Relaxed point defects in CaTi2O5 (P21)

Each is one defect in a periodic cell, named by the atoms that it adds and removes. Nearby atoms may have rearranged, and its site needn't be the most stable one. Unless it was free, the lattice is the bulk crystal's, which may come from another functional.

Ca in place of one Ti atom (Ca33O160Ti63, charge -2), loosely relaxed in r2SCAN:
256
Lattice="-10.8544 0 -0.0244 -5.4272 10.7613 -0.0122 -0.0335 0 -24.6205" pbc="T T T"
Ti -4.105 0.067 -24.624
O -13.388 9.707 -24.355
O -10.673 3.885 -24.347
O -5.246 3.887 -24.331
O -7.959 4.325 -24.345
O -2.536 4.33 -24.325
O -10.67 9.268 -24.346
O -5.246 9.265 -24.331
O -7.96 9.712 -24.343
O -9.674 0.486 -22.757
O -9.642 5.851 -22.755
O -12.338 7.714 -22.773
Ca -6.589 0.021 -22.735
Ca -1.176 0.009 -22.705
O -4.235 0.496 -22.747
O -6.919 2.341 -22.747
O -1.488 2.334 -22.741
Ca -9.314 2.803 -22.737
Ca -3.889 2.806 -22.724
Ca -12.012 5.396 -22.744
Ca -6.616 5.402 -22.722
O -4.257 5.88 -22.75
O -6.929 7.729 -22.748
Ca -14.741 8.192 -22.744
Ca -9.321 8.174 -22.736
O -10.7 3.88 -21.157
O -2.571 4.327 -21.183
O -10.695 9.265 -21.161
O -13.418 9.698 -21.218
O -8.009 9.703 -21.17
O -5.275 3.878 -21.122
O -7.976 4.32 -21.149
O -5.278 9.266 -21.111
Ti -12.24 2.744 -20.855
Ti -12.234 8.138 -20.855
Ti -9.496 0.076 -20.844
Ti -4.088 0.084 -20.822
Ti -6.831 2.737 -20.824
Ti -9.516 5.446 -20.826
Ti -4.088 5.463 -20.847
Ti -6.833 8.128 -20.822
O -8.465 1.671 -20.612
O -3.021 1.665 -20.595
O -13.866 7.039 -20.619
O -8.452 7.021 -20.589
O -11.157 1.186 -20.491
O -5.739 1.17 -20.505
O -11.145 6.555 -20.53
O -5.736 6.576 -20.494
Ca -4.337 2.773 -18.955
O -12.266 3.197 -18.982
O -3.992 5.092 -18.975
O -12.216 8.523 -18.99
O -6.898 8.546 -18.955
O -14.757 10.446 -18.988
Ca -9.792 2.688 -18.886
O -6.799 3.078 -18.921
O -9.399 5.021 -18.942
Ca -12.486 5.511 -18.889
Ca -9.753 8.12 -18.92
Ca -4.363 8.108 -18.931
O -9.449 10.499 -18.939
Ca -6.972 0.081 -18.768
Ca -1.6 0.101 -18.801
Ca -7.022 5.445 -18.835
O -2.951 1.6 -17.45
O -13.782 6.99 -17.468
O -8.311 1.587 -17.381
O -8.347 6.956 -17.416
O -11.07 1.287 -17.22
O -11.057 6.644 -17.237
O -5.655 6.698 -17.222
Ti -1.596 2.768 -17.069
O -5.341 3.969 -17.065
Ti -4.275 5.405 -17.061
Ti -12.361 8.062 -17.081
O -10.734 9.349 -17.054
O -5.335 9.328 -17.086
Ti -15.084 10.713 -17.082
Ti -6.96 2.755 -16.982
O -10.74 3.895 -16.954
Ti -9.703 5.347 -17.038
Ti -6.964 8.081 -17.049
Ti -9.641 10.741 -16.984
O -5.622 1.318 -16.771
O -2.61 4.409 -16.725
O -13.384 9.659 -16.745
O -8.011 4.337 -16.62
O -8.019 9.702 -16.626
O -9.341 0.074 -15.154
O -1.76 2.799 -15.14
O -9.506 5.678 -15.088
O -4.15 5.671 -15.114
O -12.211 8.06 -15.129
O -6.82 8.105 -15.077
O -4.025 0.24 -15
O -6.872 2.788 -15.003
Ca -10.813 1.637 -14.844
Ti -13.497 9.623 -14.762
Ti -5.423 1.543 -14.672
Ti -8.086 4.299 -14.664
Ti -2.744 4.263 -14.727
Ti -8.102 9.621 -14.657
Ti -10.841 6.905 -14.53
Ti -5.402 6.958 -14.519
O -6.692 0.103 -14.261
O -4.219 2.987 -14.275
O -12.186 5.486 -14.271
O -14.895 8.281 -14.293
O -1.335 0.012 -14.159
O -9.427 3.131 -14.15
O -6.734 5.553 -14.194
O -9.52 8.296 -14.25
O -5.432 1.535 -12.713
O -2.753 4.234 -12.681
O -10.882 6.9 -12.685
O -5.404 6.966 -12.666
O -13.543 9.626 -12.695
O -8.176 9.612 -12.599
O -10.842 1.577 -12.519
O -8.091 4.285 -12.548
Ti -6.796 0.21 -12.297
Ti -1.296 0.281 -12.297
Ti -9.499 2.885 -12.297
Ti -4.077 2.884 -12.323
Ti -12.271 5.541 -12.304
Ti -14.859 8.313 -12.329
Ti -9.44 8.33 -12.301
Ti -6.833 5.567 -12.239
O -13.566 6.923 -11.952
O -8.128 1.552 -11.928
O -2.724 1.553 -11.934
O -10.865 4.245 -11.871
O -5.411 4.253 -11.86
O -8.136 6.947 -11.909
O -10.875 9.608 -11.881
O -5.413 9.622 -11.873
O -14.955 8.224 -10.359
O -6.763 0.234 -10.307
O -1.35 0.22 -10.261
O -4.12 2.83 -10.34
O -9.513 2.872 -10.283
O -12.209 5.605 -10.318
O -6.753 5.621 -10.262
O -9.55 8.224 -10.318
Ti -8.184 1.577 -9.951
Ti -2.754 1.557 -9.955
Ti -10.878 4.247 -9.977
Ti -5.444 4.243 -9.968
Ti -13.609 6.948 -9.963
Ti -10.889 9.628 -9.979
Ti -5.466 9.636 -9.986
Ti -8.19 6.957 -9.944
O -9.455 0.101 -9.599
O -4.034 0.105 -9.593
O -12.232 2.927 -9.611
O -6.792 2.923 -9.589
O -9.461 5.498 -9.595
O -4.019 5.475 -9.581
O -12.239 8.305 -9.608
O -6.799 8.308 -9.588
O -8.247 1.621 -7.989
O -2.829 1.626 -7.987
O -13.684 7.009 -8.005
O -8.255 7.011 -7.981
O -10.713 9.447 -7.754
O -10.716 4.07 -7.738
O -5.279 4.063 -7.715
O -5.28 9.444 -7.705
Ti -9.352 0.06 -7.628
Ti -3.924 0.065 -7.617
O -10.927 1.357 -7.579
O -5.503 1.351 -7.562
Ti -12.082 2.711 -7.649
Ti -6.65 2.712 -7.629
Ti -9.352 5.447 -7.623
Ti -3.924 5.443 -7.609
O -10.935 6.734 -7.58
O -5.504 6.728 -7.568
Ti -12.081 8.093 -7.642
Ti -6.645 8.093 -7.628
O -7.992 4.28 -7.252
O -13.414 9.662 -7.264
O -7.991 9.662 -7.253
O -2.562 4.281 -7.236
Ca -9.32 2.774 -5.856
Ca -14.744 8.162 -5.86
Ca -3.891 2.773 -5.836
Ca -9.309 8.158 -5.846
Ca -6.575 0.092 -5.732
Ca -1.141 0.086 -5.726
O -9.481 0.439 -5.726
O -4.059 0.433 -5.717
O -6.93 2.439 -5.716
O -1.504 2.435 -5.708
Ca -11.999 5.471 -5.744
Ca -6.574 5.47 -5.735
O -9.487 5.82 -5.726
O -4.056 5.823 -5.712
O -12.354 7.82 -5.731
O -6.923 7.819 -5.716
O -10.59 3.886 -4.195
O -5.163 3.888 -4.181
O -10.589 9.266 -4.191
O -5.162 9.268 -4.177
O -7.854 4.394 -4.057
O -13.282 9.773 -4.068
O -7.855 9.774 -4.06
O -2.428 4.394 -4.044
Ti -9.514 0.049 -3.829
Ti -4.087 0.046 -3.816
Ti -12.259 2.783 -3.832
Ti -6.833 2.783 -3.816
Ti -9.515 5.427 -3.827
Ti -4.087 5.428 -3.816
Ti -12.258 8.163 -3.827
Ti -6.831 8.163 -3.814
O -11.061 1.207 -3.566
O -5.633 1.206 -3.555
O -11.06 6.585 -3.564
O -5.632 6.588 -3.55
O -8.349 1.669 -3.521
O -2.923 1.669 -3.515
O -13.776 7.049 -3.533
O -8.35 7.05 -3.525
Ca -7.01 0.117 -1.933
Ca -1.585 0.118 -1.925
Ca -9.734 2.709 -1.935
Ca -4.307 2.708 -1.927
O -12.085 3.183 -1.936
O -6.657 3.181 -1.922
O -9.411 5.038 -1.934
O -3.988 5.039 -1.919
Ca -12.439 5.498 -1.945
Ca -7.01 5.496 -1.936
Ca -9.73 8.094 -1.934
Ca -4.306 8.093 -1.922
O -12.08 8.563 -1.937
O -6.659 8.566 -1.923
O -14.841 10.423 -1.945
O -9.413 10.426 -1.933
O -11.079 1.198 -0.353
O -13.789 7.016 -0.358
O -5.651 1.198 -0.336
O -8.364 1.636 -0.339
O -2.937 1.641 -0.332
O -11.073 6.577 -0.348
O -5.654 6.581 -0.342
O -8.362 7.017 -0.343
Ti -9.504 0.069 -0.022
Ti -12.215 2.753 -0.032
Ti -6.783 2.753 -0.014
Ti -9.501 5.446 -0.019
Ti -4.078 5.449 -0.012
Ti -12.213 8.134 -0.029
Ti -6.785 8.132 -0.015

Ti in place of one O atom (Ca32O159Ti65, charge +2), loosely relaxed in r2SCAN:
256
Lattice="-10.8544 0 -0.0244 -5.4272 10.7613 -0.0122 -0.0335 0 -24.6205" pbc="T T T"
O -10.683 3.904 -24.35
O -13.393 9.715 -24.356
O -5.254 3.91 -24.33
O -7.969 4.323 -24.343
O -2.545 4.324 -24.324
O -10.674 9.294 -24.346
O -5.245 9.278 -24.342
O -7.968 9.704 -24.339
Ca -6.589 0.031 -22.769
Ca -1.191 0.043 -22.762
Ca -9.316 2.799 -22.777
Ca -12.042 5.446 -22.798
Ca -6.605 5.435 -22.794
O -9.661 5.859 -22.763
O -12.311 7.781 -22.758
Ca -14.746 8.213 -22.757
Ca -9.307 8.191 -22.777
O -9.674 0.445 -22.732
O -4.196 0.499 -22.719
O -6.871 2.368 -22.742
O -1.466 2.368 -22.71
Ca -3.889 2.837 -22.743
O -4.215 5.865 -22.725
O -6.86 7.786 -22.718
O -10.648 3.891 -21.084
O -7.944 4.358 -21.133
O -2.496 4.363 -21.118
O -10.621 9.28 -21.087
O -13.355 9.742 -21.098
O -7.918 9.76 -21.076
O -5.241 3.923 -21.01
O -5.236 9.276 -20.96
Ti -9.514 0.141 -20.852
Ti -4.057 0.133 -20.857
Ti -6.794 2.733 -20.888
Ti -12.236 2.761 -20.872
Ti -9.524 5.491 -20.914
Ti -4.042 5.505 -20.862
Ti -6.791 8.141 -20.866
Ti -12.208 8.171 -20.886
O -8.433 1.686 -20.667
O -8.398 7.03 -20.677
O -2.994 1.711 -20.562
O -11.085 6.602 -20.552
O -13.798 7.059 -20.64
O -11.12 1.21 -20.481
O -5.69 1.205 -20.491
O -5.628 6.643 -20.481
Ca -7.002 5.418 -19.168
Ca -9.692 2.814 -19.017
O -6.941 3.055 -18.95
Ca -12.331 5.506 -18.971
Ca -14.963 8.222 -18.995
Ca -9.644 8.189 -19.028
Ca -1.548 0.037 -18.89
Ca -6.967 0.059 -18.907
Ca -4.237 2.831 -18.909
O -12.199 3.147 -18.906
O -9.395 5.217 -18.891
O -3.846 5.169 -18.919
O -7.087 8.347 -18.851
O -12.2 8.458 -18.939
O -9.386 10.536 -18.918
O -14.768 10.571 -18.926
O -2.833 1.542 -17.374
O -13.592 6.93 -17.386
O -8.393 1.594 -17.302
O -5.482 4.213 -17.26
O -5.397 9.389 -17.211
Ti -6.958 2.708 -17.093
Ti -3.947 5.56 -17.056
O -7.821 6.382 -17.071
O -10.831 9.51 -17.1
Ti -9.599 0.078 -17.004
Ti -4.104 0.076 -17.014
Ti -1.425 2.762 -17.007
O -10.621 3.872 -17.024
Ti -9.543 5.324 -16.969
Ti -12.198 8.247 -16.989
Ti -6.776 8.197 -17.009
O -11.071 1.271 -16.804
O -5.528 1.443 -16.784
O -10.834 6.805 -16.775
O -5.399 6.818 -16.733
O -13.508 9.639 -16.678
O -2.61 4.266 -16.625
O -8.137 9.53 -16.627
Ti -6.627 5.175 -16.103
O -6.822 3.139 -15.18
O -9.567 0.128 -15.043
O -4.098 0.206 -15.003
O -1.425 2.763 -14.999
O -4.208 5.462 -15.029
O -12.264 8.192 -15.029
O -6.814 8.178 -14.975
O -9.596 5.454 -14.937
Ti -5.411 1.494 -14.722
Ti -10.849 6.846 -14.709
Ti -13.55 9.601 -14.684
Ti -10.947 1.434 -14.628
Ti -2.738 4.176 -14.631
Ti -8.138 9.502 -14.631
Ti -5.384 6.946 -14.495
Ti -8.342 4.127 -14.396
O -6.847 0.245 -14.324
O -4.129 2.863 -14.309
O -12.28 5.532 -14.291
O -9.548 8.211 -14.315
O -14.91 8.261 -14.277
O -1.394 0.086 -14.233
O -9.562 2.729 -14.225
O -6.878 5.579 -14.201
O -10.971 1.48 -12.683
O -5.499 1.549 -12.749
O -2.78 4.199 -12.675
O -10.902 6.873 -12.726
O -8.207 9.547 -12.672
O -13.571 9.62 -12.709
O -5.436 6.952 -12.588
O -8.259 4.181 -12.486
Ti -6.833 0.212 -12.305
Ti -4.139 2.85 -12.308
Ti -12.273 5.553 -12.328
Ti -6.854 5.554 -12.278
Ti -9.579 8.196 -12.311
Ti -14.916 8.276 -12.281
Ti -1.47 0.137 -12.242
Ti -9.625 2.782 -12.212
O -13.59 6.914 -11.952
O -8.213 1.498 -11.923
O -2.8 1.497 -11.936
O -10.948 4.183 -11.9
O -5.484 4.222 -11.913
O -8.187 6.905 -11.938
O -10.896 9.604 -11.933
O -5.46 9.611 -11.878
O -4.17 2.823 -10.36
O -9.589 8.196 -10.365
O -6.781 0.23 -10.341
O -1.386 0.214 -10.294
O -9.62 2.785 -10.305
O -12.212 5.612 -10.331
O -6.784 5.608 -10.286
O -14.969 8.231 -10.345
Ti -10.927 4.256 -9.963
Ti -5.485 4.253 -9.966
Ti -13.615 6.932 -9.969
Ti -8.194 6.938 -9.964
Ti -10.897 9.616 -10.009
Ti -5.473 9.626 -9.969
Ti -8.185 1.548 -9.948
Ti -2.792 1.571 -9.95
O -9.476 0.087 -9.614
O -4.059 0.09 -9.616
O -12.294 2.92 -9.64
O -6.851 2.914 -9.631
O -9.474 5.469 -9.639
O -4.039 5.479 -9.631
O -12.255 8.305 -9.633
O -6.831 8.296 -9.62
O -8.249 1.591 -7.998
O -2.839 1.6 -7.996
O -13.682 6.977 -8.019
O -8.265 6.983 -8.009
O -10.77 4.088 -7.839
O -5.334 4.087 -7.841
O -10.754 9.462 -7.798
O -5.33 9.46 -7.776
Ti -12.113 2.701 -7.672
Ti -6.679 2.708 -7.66
Ti -9.378 5.438 -7.662
Ti -12.101 8.094 -7.669
Ti -6.679 8.089 -7.656
Ti -9.378 0.05 -7.645
Ti -3.952 0.05 -7.643
O -10.932 1.374 -7.592
O -5.503 1.376 -7.575
Ti -3.95 5.438 -7.649
O -5.507 6.749 -7.572
O -10.931 6.75 -7.586
O -8.035 4.258 -7.277
O -2.611 4.258 -7.264
O -13.456 9.637 -7.281
O -8.028 9.641 -7.275
Ca -9.337 2.767 -5.851
Ca -14.764 8.141 -5.867
Ca -9.348 8.144 -5.866
Ca -6.605 0.09 -5.759
Ca -3.908 2.763 -5.832
Ca -12.037 5.468 -5.772
Ca -6.612 5.467 -5.756
Ca -1.179 0.087 -5.745
O -9.502 0.426 -5.742
O -4.072 0.42 -5.733
O -6.924 2.459 -5.737
O -1.503 2.453 -5.725
O -9.501 5.795 -5.748
O -4.079 5.792 -5.736
O -12.357 7.828 -5.746
O -6.943 7.823 -5.733
O -10.597 3.887 -4.186
O -5.167 3.887 -4.166
O -10.594 9.267 -4.188
O -5.17 9.267 -4.178
O -7.861 4.39 -4.056
O -13.29 9.771 -4.073
O -7.86 9.77 -4.057
O -2.435 4.39 -4.045
Ti -9.518 0.048 -3.86
Ti -4.09 0.049 -3.851
Ti -12.256 2.784 -3.859
Ti -9.519 5.432 -3.864
Ti -12.257 8.165 -3.859
Ti -6.834 8.162 -3.854
Ti -6.831 2.783 -3.848
Ti -4.09 5.432 -3.849
O -11.055 1.215 -3.581
O -5.628 1.212 -3.57
O -11.054 6.595 -3.58
O -5.627 6.596 -3.568
O -13.772 7.044 -3.56
O -8.345 1.665 -3.548
O -2.919 1.665 -3.54
O -8.345 7.042 -3.539
Ca -7.004 0.132 -1.965
Ca -1.573 0.134 -1.955
Ca -9.725 2.71 -1.966
Ca -4.292 2.716 -1.958
Ca -12.428 5.508 -1.98
Ca -7.001 5.508 -1.967
Ca -9.722 8.097 -1.964
Ca -4.292 8.098 -1.957
O -12.092 3.177 -1.936
O -6.66 3.177 -1.925
O -9.414 5.05 -1.937
O -3.988 5.057 -1.919
O -12.088 8.568 -1.941
O -6.66 8.564 -1.924
O -14.844 10.439 -1.946
O -9.409 10.438 -1.933
O -11.079 1.206 -0.328
O -5.647 1.205 -0.322
O -8.365 1.646 -0.314
O -2.931 1.646 -0.315
O -11.075 6.593 -0.344
O -5.653 6.584 -0.316
O -13.785 7.026 -0.336
O -8.352 7.022 -0.313
Ti -9.505 0.071 -0.061
Ti -4.078 0.079 -0.054
Ti -12.214 2.778 -0.065
Ti -6.782 2.783 -0.062
Ti -9.509 5.449 -0.073
Ti -4.076 5.459 -0.053
Ti -12.214 8.165 -0.069
Ti -6.781 8.168 -0.069

Ti in place of one O atom (Ca32O159Ti65, charge +4), loosely relaxed in r2SCAN:
256
Lattice="-10.8544 0 -0.0244 -5.4272 10.7613 -0.0122 -0.0335 0 -24.6205" pbc="T T T"
O -7.974 9.722 -24.353
O -10.693 3.927 -24.344
O -5.263 3.932 -24.322
O -7.975 4.335 -24.338
O -2.549 4.333 -24.318
O -10.689 9.311 -24.345
O -5.262 9.317 -24.322
O -13.408 9.718 -24.342
Ca -6.612 0.047 -22.777
Ca -9.33 2.846 -22.779
Ca -3.904 2.831 -22.757
Ca -12.06 5.425 -22.769
Ca -6.626 5.463 -22.782
Ca -14.759 8.223 -22.78
Ca -9.338 8.197 -22.778
Ca -1.213 0.035 -22.747
O -9.664 0.523 -22.717
O -4.199 0.494 -22.728
O -6.908 2.372 -22.735
O -1.488 2.371 -22.708
O -9.649 5.863 -22.729
O -4.205 5.889 -22.728
O -12.332 7.765 -22.737
O -6.915 7.796 -22.729
O -10.69 3.904 -21.102
O -5.244 3.916 -21.067
O -7.934 4.348 -21.132
O -2.556 4.341 -21.055
O -10.67 9.281 -21.116
O -5.24 9.306 -21.06
O -7.973 9.729 -21.056
O -13.395 9.752 -21.128
Ti -9.521 0.142 -20.895
Ti -4.133 0.136 -20.876
Ti -12.233 2.756 -20.887
Ti -6.82 2.789 -20.914
Ti -9.534 5.49 -20.874
Ti -4.106 5.537 -20.89
Ti -12.243 8.179 -20.89
Ti -6.829 8.176 -20.865
O -13.814 7.047 -20.589
O -8.392 7.012 -20.568
O -5.694 1.214 -20.545
O -2.97 1.631 -20.548
O -8.402 1.68 -20.543
O -11.091 6.623 -20.466
O -5.682 6.62 -20.531
O -11.114 1.223 -20.437
Ca -4.205 2.883 -19.038
O -9.344 4.993 -18.957
Ca -12.468 5.47 -18.997
Ca -7.033 5.517 -18.997
Ca -9.702 8.156 -19.006
Ca -4.297 8.207 -19.01
Ca -1.711 0.119 -18.916
Ca -7.008 0.223 -18.921
Ca -9.762 2.699 -18.915
O -6.724 3.049 -18.871
O -12.278 3.144 -18.918
O -4.042 5.245 -18.877
O -6.81 8.478 -18.905
O -12.286 8.622 -18.929
O -9.525 10.525 -18.882
O -14.782 10.558 -18.861
O -3 1.635 -17.36
O -8.355 6.937 -17.434
O -11.049 6.654 -17.347
O -13.825 7.132 -17.341
Ti -12.186 8.047 -17.156
O -8.324 1.643 -17.107
Ti -9.627 5.303 -17.125
Ti -15.292 10.705 -17.078
Ti -4.235 0.022 -17.002
Ti -1.584 2.776 -17.046
Ti -6.64 3.01 -17.032
O -10.696 3.888 -17.014
O -5.154 3.967 -16.96
Ti -4.094 5.579 -17.022
Ti -6.998 8.077 -17.046
O -5.364 9.233 -17.001
O -10.905 9.443 -16.951
O -11.214 1.253 -16.913
O -5.665 6.645 -16.748
O -5.635 1.329 -16.646
O -7.932 4.377 -16.648
O -2.535 4.445 -16.649
O -8.092 9.652 -16.641
O -13.792 10.076 -16.023
Ti -8.178 1.255 -15.328
O -9.536 5.545 -15.075
O -12.156 7.965 -15.111
O -4.022 0.193 -14.952
O -6.895 2.754 -14.979
O -1.506 2.815 -15.044
O -4.046 5.631 -14.993
O -6.887 8.108 -15.012
Ti -11.036 1.562 -14.735
Ti -8.132 4.266 -14.675
Ti -2.713 4.297 -14.677
Ti -5.476 6.865 -14.665
Ti -8.078 9.554 -14.67
Ti -5.264 1.508 -14.629
Ti -13.354 9.162 -14.461
O -9.378 2.61 -14.448
Ti -10.751 6.806 -14.439
O -1.193 0.004 -14.29
O -4.133 2.928 -14.304
O -6.759 5.469 -14.255
O -14.97 8.251 -14.269
O -9.514 8.251 -14.262
O -6.911 0.188 -14.221
O -12.165 5.476 -14.219
O -10.898 1.556 -12.77
O -5.417 1.483 -12.704
O -8.244 4.201 -12.73
O -2.768 4.209 -12.664
O -5.484 6.876 -12.705
O -8.127 9.614 -12.684
O -10.841 6.874 -12.625
O -13.514 9.478 -12.605
Ti -1.345 0.196 -12.269
Ti -9.547 2.835 -12.255
Ti -4.091 2.865 -12.276
Ti -6.836 5.525 -12.26
Ti -9.452 8.305 -12.279
Ti -6.77 0.177 -12.205
Ti -12.296 5.496 -12.249
Ti -4.169 8.198 -12.224
O -8.168 1.489 -11.956
O -2.719 1.525 -11.956
O -10.891 4.185 -11.913
O -5.482 4.182 -11.9
O -13.607 6.864 -11.943
O -8.148 6.899 -11.947
O -10.843 9.596 -11.919
O -5.411 9.61 -11.896
O -9.557 2.799 -10.377
O -4.131 2.812 -10.356
O -6.749 0.213 -10.302
O -1.325 0.218 -10.332
O -12.204 5.572 -10.304
O -6.774 5.58 -10.319
O -9.542 8.204 -10.346
O -4.162 8.172 -10.315
Ti -2.743 1.545 -9.961
Ti -13.596 6.928 -9.964
Ti -8.167 6.919 -9.955
Ti -8.161 1.534 -9.948
Ti -10.882 4.232 -9.942
Ti -5.447 4.221 -9.941
Ti -10.844 9.58 -9.925
Ti -5.452 9.613 -9.917
O -12.248 2.895 -9.652
O -12.256 8.28 -9.657
O -9.441 0.081 -9.635
O -4.013 0.09 -9.633
O -6.83 2.898 -9.633
O -9.449 5.466 -9.647
O -4.031 5.459 -9.625
O -6.828 8.29 -9.635
O -8.267 1.611 -8.011
O -2.835 1.609 -8.004
O -13.687 6.984 -8.018
O -8.258 6.984 -8.009
O -10.733 4.061 -7.879
O -10.731 9.44 -7.887
O -5.31 9.449 -7.855
O -5.309 4.058 -7.845
Ti -12.096 2.691 -7.668
Ti -12.099 8.071 -7.662
Ti -6.668 8.073 -7.65
Ti -9.357 0.057 -7.641
Ti -3.926 0.064 -7.636
O -10.946 1.34 -7.607
O -5.523 1.336 -7.594
Ti -6.666 2.694 -7.65
Ti -9.359 5.437 -7.648
Ti -3.935 5.43 -7.637
O -10.945 6.724 -7.61
O -5.516 6.725 -7.594
O -8.017 4.263 -7.275
O -2.586 4.262 -7.264
O -13.44 9.645 -7.282
O -8.017 9.644 -7.275
Ca -9.319 2.772 -5.819
Ca -3.883 2.771 -5.802
Ca -12.029 5.471 -5.751
O -9.516 5.794 -5.752
O -12.331 7.839 -5.752
Ca -14.742 8.144 -5.827
Ca -9.311 8.15 -5.813
Ca -6.597 0.091 -5.733
Ca -1.173 0.09 -5.723
O -9.511 0.417 -5.748
O -4.082 0.415 -5.742
O -6.914 2.453 -5.738
O -1.476 2.457 -5.728
Ca -6.598 5.471 -5.739
O -4.084 5.792 -5.738
O -6.904 7.838 -5.738
O -10.6 3.894 -4.173
O -5.173 3.892 -4.164
O -10.6 9.275 -4.177
O -5.17 9.274 -4.162
O -7.871 4.387 -4.062
O -13.298 9.767 -4.072
O -7.87 9.766 -4.062
O -2.444 4.385 -4.049
Ti -9.514 0.056 -3.852
Ti -12.248 2.789 -3.851
Ti -9.515 5.436 -3.851
Ti -4.088 0.054 -3.84
Ti -6.823 2.789 -3.841
Ti -4.089 5.435 -3.843
Ti -12.248 8.17 -3.848
Ti -6.82 8.17 -3.836
O -11.056 1.217 -3.573
O -5.63 1.219 -3.565
O -8.349 1.669 -3.559
O -2.921 1.668 -3.556
O -11.056 6.6 -3.574
O -5.628 6.598 -3.562
O -13.775 7.049 -3.579
O -8.348 7.051 -3.563
Ca -7 0.136 -1.955
Ca -9.726 2.72 -1.963
Ca -4.296 2.715 -1.958
Ca -12.427 5.516 -1.966
Ca -7.005 5.52 -1.952
Ca -9.723 8.099 -1.96
Ca -4.293 8.098 -1.954
Ca -1.577 0.134 -1.941
O -12.098 3.187 -1.936
O -6.665 3.191 -1.925
O -9.416 5.067 -1.93
O -3.987 5.062 -1.919
O -12.095 8.569 -1.936
O -6.661 8.568 -1.925
O -14.842 10.446 -1.938
O -9.416 10.446 -1.937
O -11.073 1.228 -0.328
O -5.642 1.23 -0.319
O -8.357 1.655 -0.323
O -2.93 1.657 -0.319
O -11.069 6.61 -0.324
O -5.642 6.61 -0.31
O -13.779 7.033 -0.344
O -8.354 7.034 -0.317
Ti -9.524 0.075 -0.067
Ti -4.093 0.073 -0.054
Ti -12.236 2.779 -0.072
Ti -6.806 2.788 -0.068
Ti -4.091 5.45 -0.057
Ti -9.526 5.452 -0.06
Ti -12.237 8.163 -0.069
Ti -6.805 8.167 -0.058
